Relaxed surfaces of MgCdSe2 (Pna21)

Miller indices refer to the conventional cell with roughly a = 7.4 Å, b = 8.5 Å, c = 6.9 Å. A slab's termination, or an adsorbate's site, needn't be the most stable one. Unless it was free, the lattice is the bulk crystal's, which may come from another functional.

A (010) slab (8 Cd, 8 Mg and 16 Se atoms), relaxed in r2SCAN:
32
Lattice="6.9578 0 0 0 7.4059 0 0 0 29.4296" pbc="T T F"
Se 2.699 4.228 7.042
Se 6.09 6.957 7.117
Cd 0.282 4.75 7.737
Mg 3.737 6.404 7.712
Se 2.54 0.55 9.332
Mg 6.896 0.63 9.277
Cd 3.429 3.072 9.279
Se 6.11 3.081 9.44
Se 6.102 6.763 11.411
Se 2.535 4.262 11.523
Mg 6.909 4.314 11.555
Cd 3.433 6.77 11.553
Cd 6.903 0.619 13.603
Mg 3.423 3.087 13.627
Se 6 3.12 13.632
Se 2.608 0.648 13.712
Se 2.608 4.351 15.717
Cd 6.903 4.322 15.827
Mg 3.423 6.79 15.803
Se 6 6.823 15.797
Se 2.535 0.559 17.907
Mg 6.909 0.611 17.874
Cd 3.433 3.067 17.877
Se 6.102 3.06 18.019
Se 6.11 6.784 19.99
Se 2.54 4.253 20.097
Mg 6.896 4.333 20.153
Cd 3.429 6.775 20.151
Cd 0.282 1.047 21.693
Mg 3.737 2.701 21.718
Se 6.09 3.254 22.312
Se 2.699 0.525 22.387

A (110) slab (8 Cd, 8 Mg and 16 Se atoms), relaxed in r2SCAN with the first 12 atoms held:
32
Lattice="6.9578 0 0 0 11.3086 0 0 0 24.6409" pbc="T T F"
Mg 3.477 2.838 10.464
Se 6.053 2.893 10.456
Se 2.574 9.308 11.335
Mg 6.956 9.292 11.388
Se 6.146 6.886 11.802
Cd 3.485 6.868 11.854
Cd 0.006 2.031 12.797
Se 2.667 2.086 12.787
Cd 3.485 10.91 13.251
Se 6.146 10.855 13.262
Cd 0.006 6.073 14.195
Se 2.667 6.055 14.247
Se 2.785 8.698 7.077
Se 6.236 5.879 7.572
Cd 0.387 8.178 7.769
Cd 3.832 6.598 8.101
Se 2.805 1.337 8.516
Mg 3.435 10.239 9.025
Cd 0.382 1.043 9.139
Se 6.059 10.08 9.102
Mg 6.954 5.258 9.939
Se 2.59 5.22 9.984
Mg 3.467 3.645 14.713
Se 6.065 3.607 14.725
Mg 3.823 7.854 15.578
Mg 6.915 9.975 15.628
Se 2.591 10.061 15.62
Se 6.191 7.608 16.184
Mg 0.322 2.324 16.553
Cd 3.859 0.73 16.864
Se 2.673 2.989 17.038
Se 6.276 0.267 17.521

A (100) slab (8 Cd, 8 Mg and 16 Se atoms), relaxed in r2SCAN:
32
Lattice="6.9578 0 0 0 8.5463 0 0 0 26.7926" pbc="T T F"
Se 6.146 3.259 7.046
Se 6.244 7.429 6.991
Mg 3.813 3.204 7.801
Cd 3.864 7.47 7.826
Cd 6.842 1.074 8.309
Mg 6.878 5.339 8.322
Se 2.61 1.104 8.547
Se 2.541 5.297 8.454
Se 6.08 5.391 10.82
Se 5.988 1.025 10.892
Mg 3.413 1.07 11.009
Cd 3.42 5.337 10.999
Cd 6.867 3.206 12.109
Mg 6.869 7.483 12.098
Se 2.578 3.16 12.247
Se 2.493 7.523 12.17
Se 6.057 7.433 14.546
Se 5.972 3.249 14.622
Mg 3.39 3.21 14.695
Cd 3.388 7.479 14.683
Cd 6.899 1.064 15.794
Mg 6.892 5.343 15.783
Se 2.509 5.298 15.901
Se 2.602 1.118 15.972
Se 6.089 5.377 18.245
Se 6.02 1.024 18.338
Mg 3.399 1.065 18.471
Cd 3.363 5.347 18.484
Cd 0.385 3.197 18.966
Mg 0.334 7.477 18.992
Se 2.667 7.532 19.747
Se 2.765 3.156 19.802

A (210) slab (16 Cd, 16 Mg and 32 Se atoms), relaxed in r2SCAN with the first 24 atoms held:
64
Lattice="6.9578 0 0 0 18.628 0 0 0 27.3928" pbc="T T F"
Se 6.146 13.92 11.418
Cd 3.485 13.976 11.424
Cd 0.006 16.43 11.722
Se 2.667 16.485 11.728
Se 6.146 2.732 12.23
Cd 3.485 2.699 12.275
Se 2.574 5.182 12.513
Mg 6.956 5.151 12.558
Mg 3.477 10.058 13.136
Se 6.053 10.113 13.145
Se 2.574 12.451 13.399
Mg 6.956 12.505 13.407
Mg 3.477 17.413 13.985
Se 6.053 17.382 14.031
Cd 0.006 1.237 14.269
Se 2.667 1.204 14.313
Cd 3.485 6.134 14.822
Se 6.146 6.078 14.816
Cd 0.006 8.588 15.119
Se 2.667 8.643 15.126
Se 6.146 13.518 15.628
Cd 3.485 13.485 15.673
Se 2.574 15.968 15.91
Mg 6.956 15.937 15.956
Se 6.152 14.295 7.102
Se 2.754 17.021 7.415
Mg 3.799 14.784 7.717
Se 6.226 3.038 7.89
Cd 0.323 16.425 7.953
Se 2.744 5.846 8.222
Cd 3.808 3.539 8.573
Se 6.245 10.468 8.646
Cd 0.327 5.198 8.786
Mg 6.888 12.894 9.109
Se 2.559 13.027 9.095
Cd 3.839 10.761 9.377
Mg 3.463 17.907 9.688
Se 6.06 17.938 9.741
Se 2.58 1.685 9.995
Mg 6.942 1.728 9.958
Mg 3.474 6.622 10.537
Se 6.067 6.616 10.643
Cd 6.929 9.162 10.795
Se 2.653 9.046 10.931
Se 6.048 2.271 16.536
Mg 3.46 2.151 16.601
Se 2.587 4.594 16.794
Mg 6.95 4.675 16.857
Se 6.052 9.54 17.429
Mg 3.45 9.566 17.436
Se 2.661 12.013 17.717
Cd 6.924 12.047 17.742
Cd 0.36 0.538 18.008
Se 6.116 16.852 18.217
Cd 3.376 17.014 18.287
Cd 3.786 6.101 18.596
Se 2.767 0.899 18.701
Mg 0.283 7.791 18.838
Se 6.226 5.536 19.136
Se 2.653 8.237 19.453
Mg 3.772 13.459 19.491
Mg 0.315 15.13 19.705
Se 6.14 12.943 20.076
Se 2.68 15.521 20.344

A (120) slab (12 Cd, 12 Mg and 24 Se atoms), relaxed in r2SCAN:
48
Lattice="6.9578 0 0 0 17.1005 0 0 0 23.1321" pbc="T T F"
Se 2.631 0.001 6.968
Se 2.729 4.345 7.011
Se 2.63 12.752 7.048
Se 2.743 8.551 7.097
Mg 0.305 12.823 7.834
Mg 0.322 17.097 7.827
Cd 0.366 4.286 7.892
Cd 0.356 8.565 7.895
Cd 3.352 2.142 8.299
Mg 3.382 6.425 8.34
Mg 3.376 10.687 8.332
Cd 3.335 14.947 8.29
Se 5.991 10.739 8.522
Se 6.071 14.963 8.473
Se 6.067 2.095 8.577
Se 5.985 6.425 8.615
Se 2.468 6.393 10.804
Se 2.564 10.74 10.835
Se 2.479 2.086 10.877
Se 2.574 14.977 10.906
Cd 6.863 14.985 11.048
Mg 6.855 2.134 11.053
Mg 6.847 6.404 11.063
Cd 6.856 10.705 11.075
Mg 3.376 0.009 12.08
Cd 3.385 4.259 12.084
Cd 3.377 8.539 12.058
Mg 3.368 12.84 12.069
Se 6.053 4.267 12.226
Se 5.957 0.057 12.255
Se 6.043 8.504 12.297
Se 5.947 12.851 12.328
Se 2.506 12.819 14.518
Se 2.588 0.049 14.555
Se 2.512 8.505 14.611
Se 2.592 4.281 14.659
Cd 6.831 0.002 14.833
Cd 6.814 4.297 14.842
Mg 6.855 8.557 14.8
Mg 6.861 12.819 14.792
Cd 3.834 10.679 15.238
Cd 3.845 14.957 15.24
Mg 3.8 2.147 15.305
Mg 3.784 6.421 15.298
Se 6.222 10.693 16.035
Se 6.109 6.492 16.084
Se 6.208 14.899 16.121
Se 6.11 2.142 16.164

A (320) slab (20 Cd, 20 Mg and 40 Se atoms), relaxed in r2SCAN:
80
Lattice="6.9578 0 0 0 29.6097 0 0 0 23.0388" pbc="T T F"
Se 6.152 26.477 7.023
Se 2.579 29.199 7.035
Se 6.061 4.234 7.133
Se 2.581 6.839 7.119
Se 6.157 18.942 7.06
Se 2.679 21.791 7.062
Se 6.063 11.502 7.176
Se 2.682 14.247 7.157
Mg 3.689 4.696 7.74
Mg 0.213 6.382 7.745
Mg 3.701 12.05 7.739
Cd 3.744 19.54 7.68
Cd 0.269 21.187 7.687
Cd 3.728 26.994 7.684
Mg 0.23 28.652 7.686
Cd 0.249 13.722 7.751
Cd 3.366 0.62 9.322
Mg 6.857 10.441 9.35
Mg 3.393 15.416 9.301
Se 5.992 15.443 9.344
Se 2.515 17.85 9.296
Mg 6.877 17.871 9.265
Mg 3.398 22.87 9.26
Cd 6.867 25.338 9.278
Se 6.062 0.549 9.395
Cd 6.84 3.108 9.368
Se 2.581 3.172 9.443
Cd 3.365 7.963 9.356
Se 6.065 7.978 9.383
Se 2.502 10.495 9.353
Se 5.992 22.816 9.358
Se 2.598 25.327 9.385
Cd 3.402 19.142 11.436
Se 6.083 19.142 11.397
Mg 6.874 21.61 11.443
Se 2.51 21.663 11.392
Se 6.083 11.638 11.527
Cd 3.402 11.719 11.531
Cd 6.881 14.195 11.507
Se 2.604 14.276 11.512
Mg 3.396 26.532 11.505
Se 5.989 26.562 11.513
Se 2.51 28.962 11.526
Mg 6.875 28.992 11.534
Mg 3.396 4.305 11.596
Se 5.989 4.252 11.647
Se 2.604 6.772 11.642
Cd 6.881 6.772 11.603
Se 6.06 22.743 13.596
Se 2.583 25.365 13.644
Se 6.077 0.587 13.654
Se 2.513 3.098 13.681
Se 5.994 8.064 13.743
Se 2.513 10.471 13.695
Mg 6.872 10.498 13.738
Se 5.981 15.42 13.686
Mg 3.378 15.473 13.689
Se 2.586 17.937 13.655
Cd 6.844 17.951 13.683
Cd 3.361 22.807 13.671
Cd 6.845 25.294 13.717
Cd 3.388 0.576 13.76
Mg 6.877 3.044 13.779
Mg 3.398 8.043 13.774
Cd 3.728 12.192 15.288
Mg 0.222 13.865 15.3
Mg 3.691 19.532 15.294
Mg 0.21 21.218 15.299
Cd 3.747 4.727 15.351
Cd 0.266 6.375 15.359
Mg 3.709 26.872 15.352
Cd 0.249 28.53 15.355
Se 6.161 11.667 15.882
Se 2.584 14.413 15.863
Se 6.06 19.076 15.92
Se 2.582 21.68 15.906
Se 6.158 4.123 15.976
Se 2.679 6.972 15.979
Se 6.058 26.325 16.004
Se 2.673 29.047 16.016

A (110) slab (16 Cd, 16 Mg and 32 Se atoms), relaxed in r2SCAN:
64
Lattice="6.9578 0 0 0 22.6173 0 0 0 26.0489" pbc="T T F"
Se 2.698 19.968 7.04
Se 6.154 17.172 7.572
Cd 0.309 19.473 7.797
Cd 3.75 17.891 8.106
Se 2.726 1.311 8.449
Se 2.675 12.597 8.492
Se 6.062 9.915 9.027
Mg 3.37 21.531 8.955
Se 5.983 21.368 9.145
Cd 0.331 1.006 9.161
Cd 0.249 12.202 9.21
Mg 3.693 10.543 9.471
Se 2.594 5.243 9.725
Mg 6.878 16.504 9.921
Se 2.514 16.531 10.004
Mg 3.35 2.883 10.351
Se 5.975 2.879 10.445
Mg 3.395 14.134 10.38
Mg 0.269 5.079 10.528
Se 5.989 14.153 10.506
Se 2.511 9.274 11.329
Se 2.482 20.631 11.257
Mg 6.863 9.262 11.352
Mg 6.857 20.575 11.453
Cd 3.404 6.74 11.675
Se 6.051 18.153 11.763
Se 6.08 6.862 11.888
Cd 3.377 18.2 11.896
Se 2.588 2.141 12.747
Se 2.572 13.396 12.745
Cd 6.869 2.03 12.822
Cd 6.851 13.315 12.892
Cd 3.391 10.912 13.227
Cd 3.372 22.243 13.157
Se 6.067 10.8 13.301
Se 6.051 22.163 13.304
Se 2.602 6.08 14.161
Cd 6.856 17.359 14.152
Se 2.572 17.406 14.286
Cd 6.883 6.202 14.373
Mg 3.379 14.984 14.596
Mg 3.384 3.679 14.697
Se 5.99 3.667 14.72
Se 5.961 14.928 14.792
Mg 3.748 7.862 15.521
Se 2.51 21.405 15.543
Se 2.496 10.063 15.604
Mg 6.829 10.058 15.698
Mg 6.874 21.424 15.669
Se 5.992 19.027 16.045
Mg 3.399 19.055 16.128
Se 6.073 7.698 16.324
Mg 0.214 2.398 16.578
Cd 3.728 0.74 16.839
Cd 3.81 11.935 16.888
Se 2.504 14.191 16.904
Se 2.583 3.026 17.022
Mg 6.849 14.027 17.094
Se 6.154 0.344 17.557
Se 6.205 11.631 17.6
Cd 0.272 17.668 17.943
Cd 3.788 16.085 18.252
Se 2.676 18.386 18.477
Se 6.177 15.591 19.009

A (210) slab (32 Cd, 32 Mg and 64 Se atoms), relaxed in r2SCAN:
128
Lattice="6.9578 0 0 0 37.2559 0 0 0 28.2418" pbc="T T F"
Se 6.101 33.514 7.03
Se 2.606 36.084 7.326
Mg 3.746 33.901 7.71
Se 6.079 3.525 7.905
Se 6.098 22.151 7.919
Mg 0.24 35.562 7.912
Se 2.696 6.235 8.234
Se 2.698 24.862 8.262
Mg 3.723 3.989 8.569
Mg 3.749 22.625 8.567
Se 6.173 10.888 8.722
Se 6.173 29.493 8.655
Cd 0.266 5.645 8.79
Cd 0.263 24.272 8.803
Se 2.692 13.688 9.057
Cd 6.816 31.997 9.056
Se 2.584 32.197 9.216
Cd 3.76 11.383 9.436
Cd 3.791 29.888 9.425
Se 6.175 18.298 9.458
Cd 0.282 13.033 9.649
Cd 3.396 37.006 9.644
Se 6.088 36.995 9.696
Mg 6.884 2.189 9.91
Mg 6.844 20.72 9.897
Se 2.524 2.247 9.985
Se 2.51 20.879 9.957
Cd 3.793 18.617 10.263
Mg 3.417 7.136 10.496
Mg 3.42 25.756 10.523
Se 6.013 7.137 10.601
Se 6.014 25.798 10.587
Mg 6.893 28.238 10.74
Mg 6.9 9.555 10.768
Se 2.536 9.533 10.865
Se 2.518 28.15 10.894
Mg 3.433 14.487 11.357
Se 5.984 33.038 11.435
Se 6.021 14.45 11.508
Mg 3.401 33.133 11.491
Cd 6.892 16.989 11.592
Se 2.606 16.897 11.815
Cd 6.883 35.519 11.766
Se 2.597 35.553 11.772
Se 6.084 3.136 12.2
Se 6.078 21.737 12.2
Cd 3.413 3.177 12.329
Cd 3.407 21.855 12.302
Se 2.61 5.713 12.525
Cd 6.898 5.646 12.626
Cd 6.876 24.259 12.577
Se 2.593 24.362 12.566
Se 6.092 10.581 13.025
Se 6.065 29.203 13.008
Cd 3.421 10.521 13.182
Cd 3.406 29.149 13.206
Se 2.521 13.033 13.314
Se 2.491 31.647 13.373
Mg 6.866 31.621 13.391
Mg 6.893 13.004 13.456
Se 5.988 17.945 13.937
Mg 3.39 36.533 14.017
Se 5.975 36.589 14.012
Mg 3.414 17.879 14.056
Mg 6.893 1.74 14.186
Se 2.496 20.286 14.229
Mg 6.868 20.342 14.225
Se 2.51 1.674 14.305
Mg 3.414 6.615 14.785
Se 6 6.586 14.928
Se 5.97 25.228 14.869
Mg 3.387 25.254 14.851
Cd 6.885 27.726 15.036
Cd 6.9 9.098 15.06
Se 2.613 9.038 15.217
Se 2.586 27.672 15.234
Cd 3.419 13.973 15.616
Se 6.089 13.906 15.717
Se 6.072 32.513 15.676
Cd 3.397 32.616 15.664
Cd 6.892 16.442 15.913
Cd 6.886 35.02 15.94
Se 2.605 16.483 16.042
Se 2.599 35.138 16.042
Se 6.085 2.722 16.427
Se 6.076 21.322 16.47
Cd 3.404 21.356 16.476
Cd 3.413 2.63 16.65
Se 2.542 5.169 16.734
Mg 6.88 23.742 16.75
Se 2.505 23.837 16.807
Mg 6.912 5.132 16.885
Se 5.996 28.725 17.348
Se 6.015 10.086 17.377
Mg 3.422 10.064 17.474
Mg 3.414 28.637 17.502
Se 2.534 12.482 17.641
Mg 6.896 12.483 17.746
Se 2.535 31.077 17.655
Mg 6.899 31.119 17.719
Cd 0.314 1.002 17.979
Mg 3.405 17.43 18.332
Se 6.003 17.372 18.256
Se 5.989 35.996 18.285
Mg 3.366 36.155 18.345
Se 2.609 19.88 18.546
Cd 3.76 6.586 18.593
Cd 6.875 19.869 18.598
Se 2.696 1.322 18.783
Cd 0.281 8.237 18.806
Cd 0.312 26.987 18.817
Se 6.063 24.678 19.026
Se 6.171 5.931 19.185
Cd 3.338 24.878 19.186
Cd 3.742 32.603 19.439
Se 2.694 8.731 19.52
Cd 3.745 13.974 19.452
Se 2.694 27.382 19.587
Mg 0.244 15.63 19.673
Mg 0.27 34.25 19.675
Se 6.175 13.384 20.008
Se 6.177 32.013 19.98
Se 2.6 16.094 20.337
Mg 3.719 21.313 20.329
Se 2.619 34.724 20.323
Mg 0.267 22.974 20.532
Se 6.085 20.791 20.916
Se 2.622 23.361 21.212
